Relaxed structures from a DFT study of the aqueous equilibrium [Fe(H2O)6]²⁺ ⇌ [Fe(OH)(H2O)5]⁺ + H⁺

They can include metastable forms and fragments. Learned potentials proposed many of the starting structures.

A dissolved species (1 Fe, 12 H and 6 O atoms, charge +2, quintet), relaxed in B3LYP-D4 in a continuum of water:
19
pbc="F F F"
Fe -0.006 -0.112 -0.104
O 1.245 1.6 -0.542
O -1.625 0.817 -1.159
O 0.616 -1.034 -1.937
O -0.651 0.763 1.752
O -1.245 -1.846 0.284
O 1.628 -1.07 0.905
H 2.01 1.755 0.035
H 0.81 2.462 -0.636
H -1.663 1.785 -1.21
H -2.534 0.524 -0.984
H 1.501 -1.435 -1.923
H 0.602 -0.463 -2.724
H -1.273 1.506 1.675
H 0.057 1.076 2.339
H -2.206 -1.711 0.295
H -1.047 -2.358 1.085
H 2.346 -0.524 1.263
H 1.435 -1.734 1.587

A dissolved species (1 Fe, 10 H and 5 O atoms, charge +2, quintet), relaxed in B3LYP-D4 in a continuum of water:
16
pbc="F F F"
Fe 0.01 0.096 -0.026
O 0.29 -1.915 0.407
O 0.395 0.561 2.009
O -0.357 -0.404 -2.053
O -1.883 0.909 0.17
O 1.647 1.208 -0.632
H -0.025 -2.629 -0.17
H 0.28 -2.259 1.315
H 0.594 1.476 2.264
H 1.012 0.002 2.509
H -0.845 0.206 -2.63
H -0.669 -1.296 -2.277
H -2.587 0.658 -0.452
H -2.296 0.985 1.046
H 2.359 1.4 0.001
H 2.074 1.002 -1.481

A dissolved species (1 Fe, 10 H and 5 O atoms, charge +2, quintet), relaxed in B3LYP-D4 in a continuum of water:
16
pbc="F F F"
Fe 0.053 -0.082 0.023
O -0.389 -2.101 -0.104
O -1.403 1.282 -0.554
O -0.693 -0.003 2.006
O 1.88 0.619 0.695
O 0.759 -0.146 -1.976
H -1.058 -2.487 0.486
H -0.512 -2.514 -0.974
H -1.353 1.789 -1.38
H -1.891 1.827 0.084
H -1.627 0.217 2.155
H -0.477 -0.706 2.64
H 1.939 1.102 1.536
H 2.489 1.058 0.077
H 0.634 0.627 -2.55
H 1.651 -0.48 -2.165

A dissolved species (1 Fe, 10 H and 5 O atoms, charge +2, quintet), relaxed in B3LYP-D4 in a continuum of water:
16
pbc="F F F"
Fe 0.064 -0.01 0.064
O 1.659 -0.492 1.297
O -0.157 -0.707 -1.869
O 1.141 1.686 -0.609
O -1.331 1.254 0.945
O -0.992 -1.672 0.851
H 1.755 -1.382 1.674
H 2.555 -0.156 1.126
H -0.869 -1.334 -2.079
H -0.1 -0.086 -2.615
H 0.656 2.446 -0.97
H 1.921 1.571 -1.175
H -2.21 0.946 1.217
H -1.422 2.187 0.693
H -1.963 -1.679 0.816
H -0.708 -2.574 0.632

A dissolved species (1 Fe, 12 H and 6 O atoms, charge +2, quintet), relaxed in B3LYP-D4 in a continuum of water:
19
pbc="F F F"
Fe 0.001 -0.069 -0.12
O 1.214 1.638 -0.62
O -1.704 0.859 -1.055
O 0.619 -0.911 -1.989
O -0.67 0.751 1.748
O -1.142 -1.878 0.153
O 1.661 -0.949 0.934
H 1.942 1.88 -0.025
H 0.769 2.471 -0.844
H -1.737 1.829 -1.097
H -2.592 0.578 -0.781
H 0.641 -1.881 -2.041
H 1.47 -0.606 -2.343
H -1.255 1.525 1.69
H 0.014 0.986 2.397
H -2.11 -1.811 0.146
H -0.924 -2.445 0.911
H 2.334 -0.36 1.314
H 1.471 -1.608 1.621

A dissolved species (1 Fe, 12 H and 6 O atoms, charge +2, quintet), relaxed in B3LYP-D4 in a continuum of water:
19
pbc="F F F"
Fe -0.004 -0.113 -0.1
O 1.257 1.595 -0.531
O -1.616 0.822 -1.16
O 0.614 -1.031 -1.937
O -0.643 0.767 1.756
O -1.255 -1.836 0.29
O 1.627 -1.084 0.898
H 2.041 1.721 0.027
H 0.831 2.466 -0.582
H -1.648 1.791 -1.216
H -2.527 0.536 -0.985
H 1.516 -1.391 -1.942
H 0.549 -0.476 -2.732
H -1.289 1.488 1.674
H 0.065 1.115 2.324
H -2.216 -1.701 0.285
H -1.069 -2.344 1.096
H 2.331 -0.543 1.291
H 1.436 -1.781 1.546

A dissolved species with 12 outer waters (1 Fe, 36 H and 18 O atoms, charge +2, quintet), relaxed in B3LYP-D4 in a continuum of water:
55
pbc="F F F"
Fe -0.161 0.397 -0.569
O 0.42 2.287 -1.478
O -2.187 0.784 -1.36
O 0.366 -0.638 -2.398
O -0.809 1.319 1.24
O -0.883 -1.487 0.3
O 1.868 0.062 0.043
H 0.971 2.837 -0.87
H -0.387 2.82 -1.634
H -2.407 1.743 -1.296
H -2.857 0.26 -0.864
H 0.562 -1.58 -2.184
H -0.398 -0.67 -3.019
H -0.888 2.303 1.235
H -0.313 1.086 2.063
H -1.87 -1.507 0.308
H -0.558 -1.694 1.209
H 2.235 0.675 0.721
H 2.117 -0.851 0.329
O -2.062 -0.595 -3.689
H -2.263 -0.151 -4.527
H -2.242 0.062 -2.973
O -0.907 4.051 1.083
H 0.063 4.147 0.917
H -1.117 4.608 1.847
O 2.386 -2.52 0.766
H 3.295 -2.901 0.817
H 1.923 -2.957 0.019
O -3.691 -2.546 -2.578
H -3.228 -3.398 -2.59
H -3.108 -1.929 -3.081
O 0.617 -3.143 -1.268
H -0.085 -2.747 -0.699
H 0.255 -3.972 -1.616
O 2.638 1.791 2.035
H 3.514 1.759 2.447
H 2.005 1.394 2.683
O 0.661 0.548 3.406
H 0.36 0.693 4.315
H 0.635 -0.431 3.251
O 0.487 -2.029 2.609
H 1.263 -2.312 2.059
H 0.28 -2.772 3.195
O -3.548 -1.265 -0.184
H -4.333 -1.378 0.372
H -3.696 -1.805 -1.004
O 1.716 3.78 0.425
H 2.129 3.14 1.056
H 2.38 4.463 0.25
O -2.121 3.493 -1.294
H -1.836 3.861 -0.425
H -2.619 4.192 -1.745
O 4.939 -3.507 1.01
H 5.511 -3.295 0.256
H 4.98 -4.474 1.082

A dissolved species with 12 outer waters (1 Fe, 36 H and 18 O atoms, charge +2, quintet), relaxed in B3LYP-D4 in a continuum of water:
55
pbc="F F F"
Fe -0.952 0.034 0.513
O 0.02 1.837 -0.272
O -2.852 0.801 -0.226
O -0.493 -0.908 -1.372
O -1.337 1.037 2.382
O -2.035 -1.71 1.165
O 0.883 -0.661 1.444
H 0.831 2.153 0.192
H -0.63 2.578 -0.287
H -2.777 1.758 -0.426
H -3.09 0.348 -1.07
H -0.187 -1.854 -1.365
H 0.183 -0.403 -1.895
H -1.898 1.847 2.37
H -0.49 1.297 2.807
H -2.891 -1.84 0.73
H -1.582 -2.593 1.152
H 1.147 -0.079 2.194
H 1.089 -1.59 1.712
O 2.959 -3.016 -0.47
H 3.065 -2.041 -0.526
H 2.105 -3.198 -0.921
O -0.688 -4.05 1.079
H -1.053 -4.875 1.434
H 0.173 -3.893 1.542
O -2.144 3.481 -0.265
H -2.435 3.633 0.665
H -2.373 4.277 -0.765
O 2.462 2.352 0.895
H 2.873 1.578 0.445
H 3.014 3.119 0.681
O 0.345 -3.466 -1.368
H 0.065 -4.007 -2.122
H -0.096 -3.849 -0.571
O -3.034 -0.782 -2.451
H -3.054 -0.359 -3.323
H -2.079 -0.897 -2.239
O 2.939 -0.135 -0.344
H 2.186 -0.335 0.26
H 2.505 0.129 -1.185
O 1.711 -3.206 1.935
H 2.301 -3.218 1.134
H 2.264 -3.427 2.699
O 1.281 1.414 3.166
H 1.767 1.466 4.003
H 1.816 1.896 2.492
O 1.328 0.742 -2.453
H 0.879 1.419 -1.905
H 1.358 1.077 -3.381
O 1.483 1.556 -5.075
H 0.648 1.459 -5.559
H 1.724 2.489 -5.194
O -2.858 3.359 2.371
H -3.807 3.24 2.541
H -2.565 4.016 3.023

A dissolved species with 12 outer waters (1 Fe, 36 H and 18 O atoms, charge +2, quintet), relaxed in B3LYP-D4 in a continuum of water:
55
pbc="F F F"
Fe 0.315 0.077 0.128
O 2.01 1.391 -0.053
O -0.985 1.548 -0.944
O 0.857 -0.914 -1.63
O -0.341 1.027 1.95
O -1.433 -1.321 0.23
O 1.546 -1.311 1.272
H 2.648 1.266 0.685
H 1.854 2.359 -0.146
H -1.183 2.296 -0.333
H -1.851 1.134 -1.176
H 0.304 -1.708 -1.844
H 1.029 -0.405 -2.466
H -0.562 1.976 1.785
H 0.322 1.009 2.687
H -1.262 -2.148 -0.282
H -1.699 -1.542 1.147
H 2.379 -0.863 1.531
H 1.163 -1.632 2.122
O 0.498 -1.891 3.754
H 0.582 -2.71 4.264
H -0.467 -1.739 3.61
O -2.881 -2.032 -3.371
H -3.051 -1.265 -2.775
H -2.553 -1.641 -4.196
O 1.378 0.542 -3.839
H 2.335 0.606 -3.981
H 1.093 1.451 -3.582
O -0.84 -3.004 -1.795
H -0.587 -3.944 -1.944
H -1.562 -2.785 -2.431
O 3.459 0.549 2.107
H 2.907 0.687 2.912
H 4.384 0.58 2.39
O -3.146 -0.049 -1.44
H -2.703 -0.576 -0.729
H -4.027 0.173 -1.103
O 1.344 4.022 -0.527
H 1.98 4.752 -0.563
H 1.07 3.839 -1.458
O -1.938 -1.045 2.911
H -2.778 -0.908 3.373
H -1.591 -0.153 2.686
O -0.876 3.506 0.968
H -0.083 3.896 0.526
H -1.451 4.243 1.22
O 1.458 0.66 3.96
H 1.185 -0.277 4.107
H 1.37 1.11 4.814
O 0.376 2.916 -2.853
H -0.201 3.413 -3.453
H -0.229 2.415 -2.249
O -0.109 -5.637 -2.201
H -0.309 -6.207 -1.442
H 0.847 -5.735 -2.333
